Relaxed structures: Fd-3m YRh2(110) on Fd-3m LuRh2(110)

1 cell of YRh2(110) on 1 of LuRh2(110), with [1-10] along [1-10]; the film is strained by −1.2% and −1.2% in the plane and +1.3% along its normal. The learned potential PET-MAD placed the film on the substrate, for up to three pairs of terminations. DFT then relaxed up to 6 Å on each side of the interface, with the rest of the substrate held and the rest of the film rigid, and the same atoms of each slab alone.

The interface (10 Lu, 40 Rh and 10 Y atoms), relaxed in r2SCAN+rVV10:
60
Lattice="5.2251 0 0 0 7.3894 0 0 0 38.4" pbc="T T F"
Lu 0.002 1.974 6.826
Lu 2.611 7.254 6.824
Rh 1.31 4.62 6.86
Rh 3.925 4.613 6.858
Rh 2.614 2.686 7.858
Rh 5.223 6.549 7.857
Rh 1.312 0.918 9.289
Rh 3.925 0.927 9.291
Lu 0 3.728 9.336
Lu 2.614 5.504 9.337
Rh 2.612 2.798 10.507
Rh 0.001 6.437 10.508
Lu 2.613 0 11.869
Lu 0 1.847 11.869
Rh 1.306 4.618 11.869
Rh 3.919 4.618 11.869
Rh 2.612 2.748 13.117
Rh 5.224 6.489 13.117
Rh 1.305 0.924 14.455
Rh 3.918 0.924 14.455
Lu 5.223 3.697 14.467
Lu 2.611 5.541 14.466
Rh 2.61 2.767 15.742
Rh 5.224 6.471 15.743
Rh 1.302 4.617 17.032
Rh 3.914 4.62 17.033
Lu 2.609 0.009 17.06
Lu 5.222 1.84 17.061
Rh 2.609 2.763 18.35
Rh 5.221 6.476 18.35
Rh 1.303 0.925 19.666
Rh 3.915 0.925 19.666
Y 5.221 3.687 19.698
Y 2.608 5.553 19.698
Rh 2.608 2.765 21.017
Rh 5.22 6.476 21.017
Y 5.219 1.859 22.367
Rh 1.3 4.621 22.36
Rh 3.913 4.621 22.359
Y 2.606 7.382 22.368
Rh 2.607 2.761 23.68
Rh 5.219 6.481 23.681
Rh 1.301 0.926 25.035
Rh 3.912 0.925 25.037
Y 5.219 3.686 25.035
Y 2.606 5.554 25.035
Rh 2.606 2.776 26.374
Rh 5.22 6.466 26.375
Rh 1.298 4.619 27.738
Rh 3.911 4.622 27.738
Y 5.218 1.868 27.764
Y 2.605 7.371 27.764
Rh 2.606 2.802 29.027
Rh 5.221 6.438 29.028
Rh 1.3 0.926 30.34
Rh 3.908 0.924 30.339
Y 5.219 3.567 30.613
Y 2.607 5.67 30.61
Rh 2.608 2.967 31.553
Rh 5.217 6.282 31.554

The strained slab of Fd-3m YRh2(110) alone (20 Rh and 10 Y atoms), relaxed in r2SCAN+rVV10:
30
Lattice="5.2251 0 0 0 7.3894 0 0 0 25.6" pbc="T T F"
Y 5.224 3.526 6.906
Y 2.612 5.715 6.907
Rh 1.306 0.924 7.005
Rh 3.919 0.928 7.005
Rh 2.609 2.829 8.101
Rh 5.222 6.414 8.101
Y 2.607 0.014 9.546
Y 5.22 1.839 9.546
Rh 1.301 4.62 9.464
Rh 3.914 4.622 9.463
Rh 2.609 2.752 10.783
Rh 5.221 6.491 10.784
Rh 1.304 0.927 12.158
Rh 3.914 0.926 12.159
Y 5.221 3.687 12.157
Y 2.608 5.556 12.157
Rh 2.608 2.777 13.496
Rh 5.222 6.467 13.497
Y 5.22 1.87 14.886
Rh 1.3 4.62 14.86
Rh 3.913 4.624 14.86
Y 2.607 7.373 14.887
Rh 2.608 2.803 16.149
Rh 5.223 6.439 16.15
Rh 1.302 0.927 17.462
Rh 3.91 0.925 17.462
Y 5.221 3.568 17.735
Y 2.609 5.671 17.732
Rh 2.61 2.968 18.675
Rh 5.22 6.283 18.676

The interface (10 Lu, 40 Rh and 10 Y atoms), relaxed in r2SCAN+rVV10:
60
Lattice="5.2251 0 0 0 7.3894 0 0 0 40.32" pbc="T T F"
Rh 2.617 3.095 7.176
Lu 0.004 3.509 8.213
Lu 2.615 5.571 8.329
Rh 1.313 0.925 8.415
Rh 3.921 0.929 8.412
Rh 0.001 6.382 9.447
Rh 2.618 2.73 9.675
Lu 0.002 1.824 10.895
Rh 1.3 4.605 10.885
Rh 3.927 4.606 10.885
Lu 2.614 7.381 10.896
Rh 0.001 6.486 12.125
Rh 2.613 2.784 12.225
Rh 1.306 0.924 13.494
Rh 3.919 0.924 13.494
Lu 0 3.695 13.494
Lu 2.613 5.542 13.494
Rh 0 6.439 14.74
Rh 2.612 2.729 14.845
Lu 0.001 1.843 16.098
Rh 1.308 4.62 16.083
Rh 3.92 4.618 16.083
Lu 2.614 7.383 16.098
Rh 2.613 2.817 17.44
Rh 0.001 6.473 17.37
Rh 1.31 0.928 18.67
Rh 3.92 0.931 18.669
Lu 0.001 3.713 18.695
Lu 2.614 5.543 18.702
Rh 2.613 2.774 20.031
Rh 5.224 6.462 19.986
Y 0 1.865 21.337
Rh 1.306 4.625 21.307
Rh 3.919 4.624 21.308
Y 2.612 7.387 21.343
Rh 5.224 6.469 22.649
Rh 2.611 2.804 22.705
Rh 1.305 0.924 24.006
Rh 3.918 0.925 24.006
Y 5.224 3.682 24.007
Y 2.611 5.547 24.009
Rh 5.224 6.439 25.305
Rh 2.612 2.744 25.388
Y 5.223 1.857 26.678
Rh 1.306 4.617 26.679
Rh 3.916 4.617 26.68
Y 2.611 7.378 26.678
Rh 0 6.488 27.976
Rh 2.611 2.772 28.064
Y 5.222 3.673 29.327
Y 2.611 5.555 29.335
Rh 1.31 0.913 29.389
Rh 3.911 0.91 29.39
Rh 0.004 6.434 30.595
Rh 2.61 2.699 30.793
Rh 1.308 4.614 31.881
Rh 3.913 4.616 31.877
Y 0 1.934 32.041
Y 2.612 7.2 32.145
Rh 0.001 6.718 33.124

The slab of Fd-3m LuRh2(110) alone (10 Lu and 20 Rh atoms), relaxed in r2SCAN+rVV10:
30
Lattice="5.2251 0 0 0 7.3894 0 0 0 25.92" pbc="T T F"
Rh 2.617 3.095 6.636
Lu 0.004 3.509 7.673
Lu 2.615 5.571 7.789
Rh 1.313 0.925 7.875
Rh 3.921 0.929 7.872
Rh 0.001 6.382 8.907
Rh 2.618 2.73 9.136
Rh 1.3 4.605 10.345
Rh 3.927 4.606 10.345
Lu 0.002 1.824 10.355
Lu 2.614 7.381 10.356
Rh 0.001 6.486 11.585
Rh 2.613 2.784 11.685
Rh 1.306 0.924 12.954
Rh 3.919 0.924 12.954
Lu 0 3.695 12.954
Lu 2.613 5.542 12.954
Rh 2.613 2.742 14.244
Rh 0.001 6.481 14.28
Rh 1.309 4.613 15.541
Rh 3.922 4.609 15.541
Lu 0.002 1.826 15.561
Lu 2.614 7.388 15.572
Rh 2.614 2.757 16.761
Rh 0 6.393 16.952
Rh 1.313 0.936 18.015
Rh 3.912 0.935 18.017
Lu 2.612 5.552 18.102
Lu 0 3.512 18.233
Rh 2.611 3.096 19.277

The strained slab of Fd-3m YRh2(110) alone (20 Rh and 10 Y atoms), relaxed in r2SCAN+rVV10:
30
Lattice="5.2251 0 0 0 7.3894 0 0 0 25.92" pbc="T T F"
Rh 0.003 6.728 6.493
Y 2.613 7.199 7.482
Y 0.002 1.933 7.61
Rh 1.302 4.636 7.77
Rh 3.924 4.634 7.769
Rh 2.612 2.721 8.897
Rh 5.223 6.472 9.047
Rh 1.304 0.926 10.293
Rh 3.92 0.927 10.293
Y 5.223 3.685 10.287
Y 2.611 5.562 10.295
Rh 2.612 2.785 11.608
Rh 5.224 6.447 11.634
Y 5.224 1.865 12.967
Rh 1.307 4.625 12.968
Rh 3.917 4.626 12.969
Y 2.611 7.386 12.968
Rh 0.001 6.496 14.265
Rh 2.611 2.78 14.353
Y 5.223 3.681 15.616
Y 2.611 5.563 15.624
Rh 1.311 0.922 15.678
Rh 3.912 0.918 15.679
Rh 0.004 6.442 16.884
Rh 2.611 2.707 17.082
Rh 1.308 4.622 18.17
Rh 3.914 4.625 18.166
Y 0.001 1.943 18.33
Y 2.613 7.208 18.434
Rh 0.002 6.726 19.413

The interface (10 Lu, 40 Rh and 10 Y atoms), relaxed in r2SCAN+rVV10:
60
Lattice="5.2251 0 0 0 7.3894 0 0 0 38.4" pbc="T T F"
Rh 2.615 3.035 6.776
Rh 0.002 6.205 6.775
Lu 0.002 3.604 7.784
Lu 2.615 5.625 7.787
Rh 1.307 0.923 7.979
Rh 3.917 0.921 7.98
Rh 2.615 2.77 9.277
Rh 0.004 6.462 9.275
Lu 0.001 1.848 10.502
Lu 2.613 7.383 10.5
Rh 1.307 4.618 10.559
Rh 3.92 4.619 10.557
Rh 2.613 2.771 11.864
Rh 0 6.466 11.864
Rh 1.306 0.924 13.171
Rh 3.919 0.924 13.171
Lu 0 3.695 13.171
Lu 2.613 5.542 13.171
Rh 2.612 2.749 14.498
Rh 0.001 6.488 14.498
Lu 2.612 -0.001 15.776
Lu 0 1.849 15.777
Rh 1.306 4.618 15.768
Rh 3.918 4.62 15.768
Rh 2.613 2.797 17.099
Rh 0 6.442 17.099
Rh 1.308 0.924 18.35
Rh 3.92 0.925 18.35
Lu 0 3.706 18.38
Lu 2.613 5.534 18.381
Rh 2.611 2.774 19.7
Rh 0.001 6.465 19.7
Y 5.224 1.859 21.018
Rh 1.305 4.618 20.99
Rh 3.917 4.621 20.989
Y 2.612 7.38 21.019
Rh 2.614 2.788 22.366
Rh 0 6.451 22.366
Rh 1.308 0.924 23.69
Rh 3.921 0.926 23.691
Y 0.002 3.687 23.686
Y 2.614 5.552 23.686
Rh 2.612 2.776 25.031
Rh 0.001 6.465 25.031
Y 0 1.859 26.372
Rh 1.306 4.619 26.373
Rh 3.921 4.62 26.372
Y 2.613 7.38 26.372
Rh 2.614 2.766 27.748
Rh 0 6.473 27.747
Y 0.005 3.701 28.973
Y 2.617 5.537 28.971
Rh 1.314 0.919 29.077
Rh 3.927 0.928 29.077
Rh 2.616 2.738 30.443
Rh 0.002 6.498 30.443
Y 0.01 1.993 31.606
Rh 1.315 4.623 31.552
Rh 3.93 4.611 31.551
Y 2.623 7.243 31.604

The strained slab of Fd-3m YRh2(110) alone (20 Rh and 10 Y atoms), relaxed in r2SCAN+rVV10:
30
Lattice="5.2251 0 0 0 7.3894 0 0 0 25.6" pbc="T T F"
Rh 2.613 2.626 6.899
Rh 0.002 6.611 6.899
Y 0.001 1.95 7.889
Y 2.614 7.288 7.89
Rh 1.308 4.62 8.16
Rh 3.92 4.619 8.159
Rh 2.614 2.738 9.46
Rh 0.001 6.5 9.461
Y 0.002 3.677 10.7
Y 2.614 5.561 10.701
Rh 1.308 0.924 10.77
Rh 3.921 0.925 10.77
Rh 2.613 2.774 12.1
Rh 0.002 6.464 12.101
Y 0.001 1.858 13.441
Rh 1.306 4.618 13.443
Rh 3.921 4.619 13.441
Y 2.613 7.379 13.441
Rh 2.615 2.764 14.817
Rh 0.001 6.472 14.817
Y 0.005 3.7 16.042
Y 2.618 5.536 16.04
Rh 1.315 0.918 16.147
Rh 3.927 0.927 16.147
Rh 2.616 2.737 17.512
Rh 0.002 6.497 17.512
Rh 1.316 4.622 18.621
Rh 3.93 4.61 18.621
Y 0.011 1.992 18.675
Y 2.624 7.242 18.673
